Relaxed structures from a DFT study of MoO2 adsorbed on Si-terminated tetragonal MoSi2(112) precovered with 12.1 O per nm²

They can include metastable forms and reference structures, such as a clean host or a free molecule. Learned potentials proposed many of the starting structures, and made any amorphous part.

A slab (Mo25O17Si60), relaxed in rev-vdW-DF2 with the first 48 atoms held:
102
Lattice="12.8556 0 0 -3.222 9.6417 0 0 0 22.5" pbc="T T F"
Si 3.178 3.18 6
Si 9.606 3.18 6
Si -0.039 6.394 6
Si 6.389 6.394 6
Si 3.172 9.608 6
Si 9.6 9.608 6
Si 5.609 2.397 6.673
Si 12.036 2.397 6.673
Si 2.392 5.611 6.673
Si 8.82 5.611 6.673
Si -0.825 8.825 6.673
Si 5.603 8.825 6.673
Mo 1.581 1.583 7.321
Mo 8.009 1.583 7.321
Mo 4.793 4.797 7.321
Mo 11.22 4.797 7.321
Mo 1.576 8.011 7.321
Mo 8.004 8.011 7.321
Si 3.982 0.769 7.968
Si 10.41 0.769 7.968
Si 0.765 3.983 7.968
Si 7.193 3.983 7.968
Si 3.977 7.197 7.968
Si 10.404 7.197 7.968
Si 3.196 3.199 8.641
Si 9.624 3.199 8.641
Si -0.02 6.413 8.641
Si 6.407 6.413 8.641
Si 3.191 9.627 8.641
Si 9.619 9.627 8.641
Mo 5.597 2.385 9.289
Mo 12.024 2.385 9.289
Mo 2.38 5.599 9.289
Mo 8.808 5.599 9.289
Mo -0.836 8.813 9.289
Mo 5.591 8.813 9.289
Si 1.57 1.571 9.937
Si 7.997 1.571 9.937
Si 4.781 4.785 9.937
Si 11.209 4.785 9.937
Si 1.564 7.999 9.937
Si 7.992 7.999 9.937
Si 4 0.787 10.609
Si 10.428 0.787 10.609
Si 0.784 4.001 10.609
Si 7.212 4.001 10.609
Si 3.995 7.215 10.609
Si 10.423 7.215 10.609
Mo 3.188 3.194 11.193
Mo 9.601 3.199 11.229
Mo -0.023 6.413 11.212
Mo 6.411 6.417 11.199
Mo 3.178 9.627 11.207
Mo 9.635 9.619 11.228
Si 5.589 8.805 11.907
Si 5.526 2.419 12.027
Si 11.966 2.377 12.002
Si 2.428 5.569 11.97
Si 8.765 5.601 12.034
Si -0.8 8.796 12.055
Si 1.639 1.688 12.463
Si -1.572 4.88 12.471
Si 4.869 4.897 12.53
Si 8.112 8.053 12.53
Si 8.057 1.646 12.598
Si 1.535 7.962 12.692
Mo 10.373 0.744 13.143
Mo 0.787 3.959 13.12
Mo 4.004 7.287 13.105
Mo 4.024 0.773 13.24
Mo 7.16 3.98 13.2
Mo 10.431 7.224 13.261
Si 6.475 0.046 13.662
O 1.971 7.263 14.384
Si 5.882 8.762 14.546
Si 9.849 2.712 14.628
O 8.963 4.155 14.64
Si 1.786 5.649 14.612
O 12.106 0.814 14.652
Si 9.688 9.002 14.665
O 5.517 7.133 14.791
Si -0.147 2.431 14.906
O 3.937 2.73 14.937
O 0.166 5.244 14.924
O 3.452 0.105 15.009
Si 6.436 5.691 14.978
Si 9.29 5.793 15.038
Si 2.362 3.323 15.077
Si 5.525 3.346 15.122
Mo 7.753 1.328 15.256
Si -1.135 6.228 15.295
Si -0.85 8.616 15.344
O 11.25 3.018 15.496
O 7.834 6.243 15.7
O 2.623 4.857 15.782
O 1.191 2.459 15.942
O 5.508 4.762 16.006
O -2.229 9.257 16.011
O 5.505 9.533 16.022
O 6.333 2.219 16.086
O 10.48 5.608 16.198
O -0.332 7.355 16.244

A slab (Mo25O17Si60), relaxed in rev-vdW-DF2 with the first 48 atoms held:
102
Lattice="12.8556 0 0 -3.222 9.6417 0 0 0 22.5" pbc="T T F"
Si 3.178 3.18 6
Si 9.606 3.18 6
Si -0.039 6.394 6
Si 6.389 6.394 6
Si 3.172 9.608 6
Si 9.6 9.608 6
Si 5.609 2.397 6.673
Si 12.036 2.397 6.673
Si 2.392 5.611 6.673
Si 8.82 5.611 6.673
Si -0.825 8.825 6.673
Si 5.603 8.825 6.673
Mo 1.581 1.583 7.321
Mo 8.009 1.583 7.321
Mo 4.793 4.797 7.321
Mo 11.22 4.797 7.321
Mo 1.576 8.011 7.321
Mo 8.004 8.011 7.321
Si 3.982 0.769 7.968
Si 10.41 0.769 7.968
Si 0.765 3.983 7.968
Si 7.193 3.983 7.968
Si 3.977 7.197 7.968
Si 10.404 7.197 7.968
Si 3.196 3.199 8.641
Si 9.624 3.199 8.641
Si -0.02 6.413 8.641
Si 6.407 6.413 8.641
Si 3.191 9.627 8.641
Si 9.619 9.627 8.641
Mo 5.597 2.385 9.289
Mo 12.024 2.385 9.289
Mo 2.38 5.599 9.289
Mo 8.808 5.599 9.289
Mo -0.836 8.813 9.289
Mo 5.591 8.813 9.289
Si 1.57 1.571 9.937
Si 7.997 1.571 9.937
Si 4.781 4.785 9.937
Si 11.209 4.785 9.937
Si 1.564 7.999 9.937
Si 7.992 7.999 9.937
Si 4 0.787 10.609
Si 10.428 0.787 10.609
Si 0.784 4.001 10.609
Si 7.212 4.001 10.609
Si 3.995 7.215 10.609
Si 10.423 7.215 10.609
Mo 3.183 3.184 11.198
Mo 9.591 3.202 11.211
Mo 0.003 6.407 11.205
Mo 6.417 6.433 11.2
Mo 3.17 9.633 11.236
Mo 9.627 9.605 11.341
Si 5.54 8.854 11.917
Si 5.561 2.439 11.983
Si 11.944 2.447 12.013
Si 2.445 5.556 11.976
Si 8.806 5.569 11.99
Si -0.735 8.749 11.953
Si -1.555 4.874 12.466
Si 4.879 4.896 12.549
Si 7.89 8.063 12.471
Si 1.692 1.682 12.586
Si 8.008 1.668 12.626
Si 1.603 7.933 12.708
Mo 10.322 0.857 13.136
Mo 0.796 3.981 13.143
Mo 4.048 7.282 13.109
Mo 4.03 0.752 13.195
Mo 7.175 3.993 13.211
Mo 10.449 7.144 13.196
Si 6.404 0.058 13.749
Si 9.536 9.457 13.801
O 8.607 7.986 14.066
O 2.168 7.193 14.425
Si 5.804 8.806 14.516
O 9.046 4.175 14.673
Si 1.89 5.599 14.652
O 12.055 0.946 14.768
Si 9.873 2.725 14.753
O 5.628 7.151 14.798
O -2.081 8.873 14.757
Si -0.396 8.99 14.76
O 3.972 2.627 14.918
Si -0.152 2.523 14.975
O 0.254 5.32 14.983
Si 6.523 5.697 15.031
Si 2.39 3.249 15.056
Si 5.544 3.35 15.116
Si 9.394 5.777 15.114
Si -1.026 6.392 15.162
Mo 7.774 1.376 15.302
O 11.263 3.11 15.61
O 2.7 4.753 15.803
O 7.931 6.144 15.811
O -0.179 7.706 15.782
O 1.234 2.391 15.956
O 5.524 4.769 16.001
O 5.465 9.544 16.031
O 6.344 2.251 16.123
O 10.651 5.845 16.216

A slab (Mo24O15Si60), relaxed in rev-vdW-DF2 with the first 48 atoms held:
99
Lattice="12.8556 0 0 -3.222 9.6417 0 0 0 22.5" pbc="T T F"
Si 3.178 3.18 6
Si 9.606 3.18 6
Si -0.039 6.394 6
Si 6.389 6.394 6
Si 3.172 9.608 6
Si 9.6 9.608 6
Si 5.609 2.397 6.673
Si 12.036 2.397 6.673
Si 2.392 5.611 6.673
Si 8.82 5.611 6.673
Si -0.825 8.825 6.673
Si 5.603 8.825 6.673
Mo 1.581 1.583 7.321
Mo 8.009 1.583 7.321
Mo 4.793 4.797 7.321
Mo 11.22 4.797 7.321
Mo 1.576 8.011 7.321
Mo 8.004 8.011 7.321
Si 3.982 0.769 7.968
Si 10.41 0.769 7.968
Si 0.765 3.983 7.968
Si 7.193 3.983 7.968
Si 3.977 7.197 7.968
Si 10.404 7.197 7.968
Si 3.196 3.199 8.641
Si 9.624 3.199 8.641
Si -0.02 6.413 8.641
Si 6.407 6.413 8.641
Si 3.191 9.627 8.641
Si 9.619 9.627 8.641
Mo 5.597 2.385 9.289
Mo 12.024 2.385 9.289
Mo 2.38 5.599 9.289
Mo 8.808 5.599 9.289
Mo -0.836 8.813 9.289
Mo 5.591 8.813 9.289
Si 1.57 1.571 9.937
Si 7.997 1.571 9.937
Si 4.781 4.785 9.937
Si 11.209 4.785 9.937
Si 1.564 7.999 9.937
Si 7.992 7.999 9.937
Si 4 0.787 10.609
Si 10.428 0.787 10.609
Si 0.784 4.001 10.609
Si 7.212 4.001 10.609
Si 3.995 7.215 10.609
Si 10.423 7.215 10.609
Mo 3.186 3.199 11.185
Mo -0.026 6.41 11.223
Mo 6.401 6.404 11.199
Mo 9.625 9.609 11.217
Mo 9.604 3.203 11.308
Mo 3.18 9.619 11.259
Si 5.615 8.788 11.862
Si 12.037 2.333 11.959
Si 5.524 2.414 11.988
Si 2.41 5.571 11.955
Si 8.743 5.639 12.051
Si -0.826 8.793 12.073
Si 1.678 1.66 12.476
Si -1.58 4.866 12.505
Si 4.819 4.923 12.498
Si 8.103 8.055 12.541
Si 8.063 1.639 12.598
Si 1.556 8.007 12.677
Mo 0.805 3.957 13.105
Mo 4.025 7.299 13.115
Mo 10.405 0.736 13.159
Mo 4.023 0.789 13.24
Mo 7.137 4.02 13.171
Mo 10.411 7.206 13.276
Si 6.483 0.229 13.798
Si 10.06 2.931 14.192
Si 5.678 8.819 14.316
O 2.031 7.306 14.359
Si 1.804 5.686 14.574
O 12.118 0.817 14.653
O 8.88 4.031 14.705
Si 9.661 8.979 14.685
Si 5.373 3.519 14.824
O 5.549 7.179 14.833
Si -0.11 2.424 14.864
O 3.888 2.737 14.928
O 0.188 5.288 14.883
O 3.411 0.103 15.009
Si 6.472 5.752 15.001
Si 2.309 3.352 15.082
Si 9.271 5.702 15.054
O 11.3 3.122 15.316
Si -1.143 6.221 15.286
Si -0.878 8.616 15.361
O 2.614 4.886 15.767
O 7.859 6.194 15.788
O 1.175 2.47 15.963
O 5.496 4.74 15.951
O -2.265 9.233 16.038
O 10.493 5.556 16.186
O -0.351 7.348 16.247
